Relaxed surfaces of Pt5TiP (P4/mmm)

Miller indices refer to the conventional cell with roughly a = 3.9 Å, c = 6.8 Å. A slab's termination, or an adsorbate's site, needn't be the most stable one. Unless it was free, the lattice is the bulk crystal's, which may come from another functional.

A (001) slab (4 P, 20 Pt and 4 Ti atoms), relaxed in RPBE:
28
Lattice="5.6368 0 0 0 5.6368 0 0 0 28.6137" pbc="T T F"
P 0 0 7.6
Pt 1.417 1.417 8.905
Pt 4.22 1.417 8.905
Pt 1.417 4.22 8.905
Pt 4.22 4.22 8.905
Ti 2.818 0 10.751
Ti 0 2.818 10.751
Pt 2.818 2.818 10.837
Pt 0 0 10.909
Pt 1.41 1.41 12.839
Pt 4.227 1.41 12.839
Pt 1.41 4.227 12.839
Pt 4.227 4.227 12.839
P 0 0 14.324
P 2.818 2.818 14.29
Pt 1.409 1.409 15.775
Pt 4.228 1.409 15.775
Pt 1.409 4.228 15.775
Pt 4.228 4.228 15.775
Pt 2.818 2.818 17.705
Pt 0 0 17.777
Ti 2.818 0 17.863
Ti 0 2.818 17.863
Pt 1.401 1.401 19.709
Pt 4.236 1.401 19.709
Pt 1.401 4.236 19.709
Pt 4.236 4.236 19.709
P 2.818 2.818 21.014

A (001) slab with H added as an adsorbate (1 H, 4 P, 20 Pt and 4 Ti atoms), relaxed in RPBE with the first 23 atoms held:
29
Lattice="5.6368 0 0 0 5.6368 0 0 0 28.6137" pbc="T T F"
P 0 0 6.35
Pt 1.417 1.417 7.655
Pt 4.22 1.417 7.655
Pt 1.417 4.22 7.655
Pt 4.22 4.22 7.655
Ti 2.818 0 9.501
Ti 0 2.818 9.501
Pt 2.818 2.818 9.587
Pt 0 0 9.659
Pt 1.41 1.41 11.589
Pt 4.227 1.41 11.589
Pt 1.41 4.227 11.589
Pt 4.227 4.227 11.589
P 2.818 2.818 13.04
P 0 0 13.074
Pt 1.409 1.409 14.525
Pt 4.228 1.409 14.525
Pt 1.409 4.228 14.525
Pt 4.228 4.228 14.525
Pt 0 0 16.527
Pt 2.818 2.818 16.455
Ti 2.818 0 16.613
Ti 0 2.818 16.613
Pt 1.434 1.418 18.505
Pt 4.245 1.415 18.453
Pt 1.434 4.219 18.505
Pt 4.245 4.222 18.453
H 1.097 0 19.513
P 2.879 2.818 19.854

A (001) slab with H added as an adsorbate (1 H, 4 P, 20 Pt and 4 Ti atoms), relaxed in RPBE with the first 23 atoms held:
29
Lattice="5.6368 0 0 0 5.6368 0 0 0 28.6137" pbc="T T F"
P 0 0 6.35
Pt 1.417 1.417 7.655
Pt 4.22 1.417 7.655
Pt 1.417 4.22 7.655
Pt 4.22 4.22 7.655
Ti 2.818 0 9.501
Ti 0 2.818 9.501
Pt 2.818 2.818 9.587
Pt 0 0 9.659
Pt 1.41 1.41 11.589
Pt 4.227 1.41 11.589
Pt 1.41 4.227 11.589
Pt 4.227 4.227 11.589
P 2.818 2.818 13.04
P 0 0 13.074
Pt 1.409 1.409 14.525
Pt 4.228 1.409 14.525
Pt 1.409 4.228 14.525
Pt 4.228 4.228 14.525
Pt 0 0 16.527
Pt 2.818 2.818 16.455
Ti 2.818 0 16.613
Ti 0 2.818 16.613
Pt 1.391 1.391 18.467
Pt 4.246 1.391 18.467
Pt 1.391 4.246 18.468
Pt 4.246 4.246 18.467
P 2.818 2.818 19.686
H 2.819 2.818 21.113

A (001) slab with CO added as an adsorbate (1 C, 1 O, 4 P, 20 Pt and 4 Ti atoms), relaxed in RPBE with the first 23 atoms held:
30
Lattice="5.6368 0 0 0 5.6368 0 0 0 28.6137" pbc="T T F"
P 0 0 6.35
Pt 1.417 1.417 7.655
Pt 4.22 1.417 7.655
Pt 1.417 4.22 7.655
Pt 4.22 4.22 7.655
Ti 2.818 0 9.501
Ti 0 2.818 9.501
Pt 2.818 2.818 9.587
Pt 0 0 9.659
Pt 1.41 1.41 11.589
Pt 4.227 1.41 11.589
Pt 1.41 4.227 11.589
Pt 4.227 4.227 11.589
P 2.818 2.818 13.04
P 0 0 13.074
Pt 1.409 1.409 14.525
Pt 4.228 1.409 14.525
Pt 1.409 4.228 14.525
Pt 4.228 4.228 14.525
Pt 0 0 16.527
Pt 2.818 2.818 16.455
Ti 2.818 0 16.613
Ti 0 2.818 16.613
Pt 1.417 4.247 18.435
Pt 4.22 4.247 18.435
Pt 1.408 1.451 18.574
Pt 4.228 1.451 18.574
P 2.818 2.957 19.892
C 0 0.991 20.029
O 0 0.744 21.177

A (001) slab with CO added as an adsorbate (1 C, 1 O, 4 P, 20 Pt and 4 Ti atoms), relaxed in RPBE with the first 23 atoms held:
30
Lattice="5.6368 0 0 0 5.6368 0 0 0 28.6137" pbc="T T F"
P 0 0 6.35
Pt 1.417 1.417 7.655
Pt 4.22 1.417 7.655
Pt 1.417 4.22 7.655
Pt 4.22 4.22 7.655
Ti 2.818 0 9.501
Ti 0 2.818 9.501
Pt 2.818 2.818 9.587
Pt 0 0 9.659
Pt 1.41 1.41 11.589
Pt 4.227 1.41 11.589
Pt 1.41 4.227 11.589
Pt 4.227 4.227 11.589
P 2.818 2.818 13.04
P 0 0 13.074
Pt 1.409 1.409 14.525
Pt 4.228 1.409 14.525
Pt 1.409 4.228 14.525
Pt 4.228 4.228 14.525
Pt 0 0 16.527
Pt 2.818 2.818 16.455
Ti 2.818 0 16.613
Ti 0 2.818 16.613
Pt 4.239 1.398 18.431
Pt 1.424 1.405 18.463
Pt 4.231 4.212 18.463
Pt 1.445 4.192 18.599
P 2.92 2.716 19.881
C 0.611 5.026 20.145
O 0.35 5.286 21.247
